Relaxed structures: P3121 GaPO4(10-10) on R-3c Ga2O3(01-12)

1 cell of GaPO4(10-10) on 2 of Ga2O3(01-12), with [1-210] along [2-1-10]; the film is strained by +3.0% and −3.6% in the plane and +1.1% along its normal. The learned potential PET-MAD placed the film on the substrate, for up to three pairs of terminations. DFT then relaxed up to 6 Å on each side of the interface, with the rest of the substrate held and the rest of the film rigid, and the same atoms of each slab alone.

The interface (55 Ga, 120 O and 15 P atoms), relaxed in r2SCAN+rVV10:
190
Lattice="4.9855 0 0 0 10.6395 0 0 0 56" pbc="T T F"
O 1.763 0.865 7.154
O 0.734 3.525 7.155
O 1.763 6.185 7.154
O 0.734 8.844 7.155
Ga 2.32 2.64 7.58
Ga 0.178 5.299 7.579
Ga 2.32 7.96 7.58
Ga 0.178 10.618 7.579
O 4.029 1.434 8.144
O 3.454 4.095 8.143
O 4.029 6.754 8.144
O 3.454 9.415 8.143
Ga 2.539 0.275 8.955
Ga 4.943 2.933 8.955
Ga 2.539 5.594 8.955
Ga 4.943 8.253 8.955
O 1.713 2.186 9.387
O 0.785 4.846 9.386
O 1.713 7.506 9.387
O 0.785 10.166 9.386
O 3.261 0.429 10.74
O 4.22 3.087 10.74
O 3.261 5.749 10.74
O 4.22 8.406 10.74
Ga 2.491 2.326 11.112
Ga 0.003 4.985 11.11
Ga 2.491 7.646 11.112
Ga 0.003 10.305 11.11
O 0.98 1.133 11.868
O 1.513 3.793 11.868
O 0.98 6.453 11.868
O 1.513 9.113 11.868
Ga 0 2.605 12.633
Ga 2.493 5.265 12.633
Ga 0 7.925 12.633
Ga 2.493 10.585 12.633
O 3.249 1.842 12.97
O 4.229 4.502 12.97
O 3.249 7.162 12.97
O 4.229 9.821 12.97
O 1.736 0.101 14.398
O 0.756 2.76 14.398
O 1.736 5.42 14.398
O 0.756 8.08 14.398
Ga 2.493 1.997 14.735
Ga 0 4.657 14.735
Ga 2.493 7.317 14.735
Ga 0 9.977 14.735
O 4.005 0.809 15.499
O 3.473 3.469 15.499
O 4.005 6.129 15.499
O 3.473 8.789 15.499
Ga 0 2.281 16.264
Ga 2.493 4.941 16.264
Ga 0 7.601 16.264
Ga 2.493 10.261 16.264
O 1.736 1.518 16.601
O 0.756 4.178 16.601
O 1.736 6.838 16.601
O 0.756 9.498 16.601
O 4.229 2.437 18.029
O 3.249 5.097 18.029
O 4.229 7.756 18.029
O 3.249 10.416 18.029
Ga 2.493 1.674 18.366
Ga 0 4.333 18.366
Ga 2.493 6.993 18.366
Ga 0 9.653 18.366
O 0.982 0.473 19.129
O 1.526 3.137 19.099
O 0.986 5.808 19.116
O 1.501 8.466 19.122
Ga 4.984 1.958 19.875
Ga 2.513 4.595 19.88
Ga 0.018 7.26 19.89
Ga 2.468 9.941 19.889
O 4.252 3.84 20.234
O 3.265 6.545 20.239
O 4.197 9.181 20.215
O 3.261 1.162 20.279
O 0.801 2.051 21.577
O 1.772 4.747 21.585
O 0.794 7.502 21.655
O 1.727 9.997 21.675
Ga 4.93 9.353 21.92
Ga 0.051 4.023 22.019
Ga 2.55 6.651 22.027
Ga 2.542 1.386 22.054
O 4.061 5.503 22.709
O 3.53 2.804 22.825
O 4.081 0.127 22.904
O 3.601 8.195 22.894
Ga 0.175 1.699 23.41
Ga 0.118 6.906 23.447
Ga 2.429 9.68 23.495
Ga 2.458 4.31 23.55
O 1.799 6.142 23.728
O 1.768 0.793 23.81
O 0.813 3.452 23.763
O 1.077 8.618 24.307
O 3.338 4.466 25.232
O 4.65 6.696 25.407
P 3.639 5.698 26.031
Ga 1.284 7.847 25.953
O 2.397 6.467 26.539
O 2.517 9.417 26.649
O 4.269 5.183 27.376
O 0.676 8.311 27.75
P 1.784 9.367 27.969
O 1.173 0.083 28.413
Ga 3.081 5.187 28.69
O 1.404 5.827 28.989
O 2.767 8.976 29.144
O 3.15 3.602 29.545
O 3.791 1.236 29.932
O 4.088 6.407 29.946
Ga 0.522 0.632 29.995
P 0.625 6.067 30.269
P 3.004 2.419 30.494
Ga 2.906 7.885 30.531
O 1.538 2.005 30.665
O 1.26 7.22 31.039
O 0.65 4.785 31.088
O 0.477 9.896 31.231
O 3.515 2.835 31.89
O 3.688 8.313 32.1
Ga 4.581 4.211 32.429
P 4.577 9.521 32.425
O 3.687 0.085 32.761
O 3.52 5.591 32.962
O 0.492 9.124 33.596
O 0.601 3.656 33.837
O 1.51 6.393 34.124
O 1.23 1.245 34.16
Ga 2.949 0.667 34.318
P 2.969 5.979 34.334
P 0.469 2.434 34.761
Ga 0.462 7.737 34.777
O 3.727 7.167 34.943
O 3.996 2.014 34.97
O 3.092 4.758 35.258
O 2.987 9.917 35.495
O 1.023 2.835 36.13
O 1.195 8.313 36.34
Ga 2.089 4.211 36.669
P 2.084 9.521 36.665
O 1.195 0.085 37
O 1.027 5.591 37.202
O 2.985 9.124 37.835
O 3.094 3.656 38.077
O 3.723 1.245 38.399
O 4.002 6.393 38.364
Ga 0.456 0.667 38.558
P 0.476 5.979 38.574
P 2.962 2.434 39.001
Ga 2.955 7.737 39.017
O 1.503 2.014 39.21
O 1.235 7.167 39.183
O 0.599 4.758 39.498
O 0.494 9.917 39.735
O 3.515 2.835 40.37
O 3.688 8.313 40.579
Ga 4.581 4.211 40.908
P 4.577 9.521 40.904
O 3.687 0.085 41.24
O 3.52 5.591 41.441
O 0.499 9.138 42.078
O 0.522 3.554 42.335
O 1.195 1.17 42.594
O 1.51 6.371 42.624
Ga 2.874 0.441 42.829
P 2.97 5.971 42.825
P 0.475 2.343 43.248
Ga 0.489 7.758 43.302
O 3.789 7.093 43.441
O 3.941 1.981 43.587
O 3.088 4.734 43.717
O 3.092 9.711 43.929
O 1.133 2.697 44.592
Ga 2.881 3.315 44.753
O 1.293 8.191 44.832
P 2.264 9.332 45.24
O 1.329 10.61 45.359
O 3.337 3.503 46.435
O 3.102 9.038 46.396
Ga 0.837 0.947 46.747
O 4.078 1.184 46.826
P 3.382 2.396 47.582
O 1.91 1.897 47.762
O 4.032 2.872 48.789

The strained slab of P3121 GaPO4(10-10) alone (15 Ga, 60 O and 15 P atoms), relaxed in r2SCAN+rVV10:
90
Lattice="4.9855 0 0 0 10.6395 0 0 0 38.4" pbc="T T F"
O 3.183 5.468 7.234
O 0.241 6.621 8.175
P 3.956 5.76 8.43
Ga 1.468 7.462 9.127
O 2.247 9.221 9.172
O 4.283 4.609 9.464
O 3.053 6.601 9.536
P 1.811 9.37 10.64
O 0.796 8.201 10.774
O 1.212 0.107 10.918
Ga 3.22 5.099 10.881
O 1.421 5.544 11.264
O 2.976 9.131 11.662
O 3.273 3.646 11.99
O 4.217 6.325 12.237
O 3.828 1.243 12.332
Ga 0.558 0.69 12.502
P 0.754 5.948 12.568
P 3.078 2.451 12.902
Ga 3.129 7.809 12.883
O 1.6 2.071 13.078
O 1.467 7.106 13.261
O 0.75 4.753 13.505
O 0.577 9.881 13.645
O 3.617 2.802 14.301
O 3.79 8.28 14.511
Ga 4.683 4.178 14.84
P 4.678 9.488 14.836
O 3.789 0.052 15.172
O 3.622 5.558 15.373
O 0.594 9.092 16.007
O 0.703 3.623 16.248
O 1.611 6.36 16.535
O 1.332 1.212 16.571
Ga 3.051 0.634 16.729
P 3.071 5.947 16.746
P 0.571 2.401 17.172
Ga 0.564 7.704 17.188
O 4.098 1.981 17.381
O 3.829 7.134 17.354
O 3.194 4.725 17.669
O 3.089 9.884 17.906
O 1.125 2.802 18.541
O 1.297 8.28 18.751
Ga 2.191 4.178 19.08
P 2.186 9.488 19.076
O 1.297 0.052 19.412
O 1.129 5.558 19.613
O 3.087 9.092 20.247
O 3.196 3.623 20.488
O 3.825 1.212 20.811
O 4.104 6.36 20.775
Ga 0.558 0.634 20.969
P 0.578 5.947 20.985
P 3.064 2.401 21.412
Ga 3.057 7.704 21.428
O 1.605 1.981 21.621
O 1.337 7.134 21.594
O 0.701 4.725 21.909
O 0.596 9.884 22.146
O 3.617 2.802 22.781
O 3.79 8.28 22.99
Ga 4.683 4.178 23.319
P 4.678 9.488 23.315
O 3.789 0.052 23.651
O 3.622 5.558 23.852
O 0.601 9.105 24.489
O 0.624 3.522 24.746
O 1.297 1.137 25.005
O 1.612 6.338 25.035
Ga 2.976 0.408 25.24
P 3.072 5.939 25.236
P 0.577 2.31 25.659
Ga 0.591 7.726 25.713
O 3.891 7.06 25.852
O 4.043 1.948 25.998
O 3.19 4.702 26.128
O 3.194 9.679 26.34
O 1.235 2.664 27.003
Ga 2.983 3.282 27.165
O 1.395 8.159 27.243
P 2.366 9.299 27.651
O 1.431 10.577 27.77
O 3.439 3.47 28.846
O 3.203 9.006 28.807
Ga 0.938 0.915 29.158
O 4.18 1.151 29.237
P 3.484 2.363 29.993
O 2.012 1.865 30.173
O 4.134 2.84 31.201
